Tl2CuAuI6 (I4/mmm)

This crystal was modelled from Cs2CuAuI6 (I4/mmm; itself a constructed crystal) by replacing Cs by Tl.

HSE06: hybrid DFT (VASP), gave the structure
r2SCAN: meta-GGA DFT (VASP), relaxed for itself

Computing times, on virtual CPUs of a shared Intel Xeon server
Method | k-points | One run
HSE06 (VASP) | 2×2×2 | not given
r2SCAN (VASP) | 4×4×4 | not given
MS2 (GPAW) | 4×4×4 | 8.7 min on 6 CPUs
TASK (GPAW) | 4×4×4 | 4.4 min on 4 CPUs
CAM-B3LYP (VASP) | 2×2×2 | not given
One run is the wall time to compute the 10-atom cell from scratch, at fixed geometry with those k-points, plus any analysis of its bands, orbitals and charges, which differs between methods. Semilocal runs correct the energies, forces and stresses of HSE06 (VASP) for a coarse k-mesh, and a single run's time leaves them out.

A machine-learned potential finds that this structure, once disturbed, distorts and gains at least 47 meV per atom. Spin-orbit coupling is left out of the properties listed below, though the crystal holds I and Tl. The formation energy's elemental references include the I2 molecule. The HSE06 k-mesh is coarse, which can put its gap about 0.05 eV off.

Property | Method and value
Band gap (eV) | HSE06 gives 1.14, r2SCAN gives 0.44
Formation energy (eV/atom) | HSE06 gives −0.425, r2SCAN gives −0.487
Volume per atom (Å³) | HSE06 gives 39.17, r2SCAN gives 37.70
Harmonic-mean electron mass (m_e) | r2SCAN gives 0.220

In HSE06 the gap is indirect. In VASP, PBEsol gives a band gap of 0.10 eV (while in GPAW it gives 0.00 eV). CAM-B3LYP typically makes a semiconductor's gap 2.5 eV too wide. The hybrid CAM-B3LYP in the program VASP disagrees on the band gap, giving 3.32 eV. Local-orbital vdW-DF-C09 in the program SIESTA disagrees on the band gap, giving 0.00 eV.

At 0 K, PBEsol in the program GPAW finds it unstable, with imaginary vibration at the zone centre (down to 34i cm⁻¹).

The crystal is tetragonal (I4/mmm). Its primitive cell in POSCAR format:
Tl2CuAuI6
1.0
-4.0609 4.0609 5.9379
4.0609 -4.0609 5.9379
4.0609 4.0609 -5.9379
Cu I Tl Au
1 6 2 1
Direct
0 0 0
0.2079 0.2079 0
0.7921 0.7921 0
0.2693 0.2693 0.5386
0.7307 0.7307 0.4614
0.2693 0.7307 0
0.7307 0.2693 0
0.75 0.25 0.5
0.25 0.75 0.5
0.5 0.5 0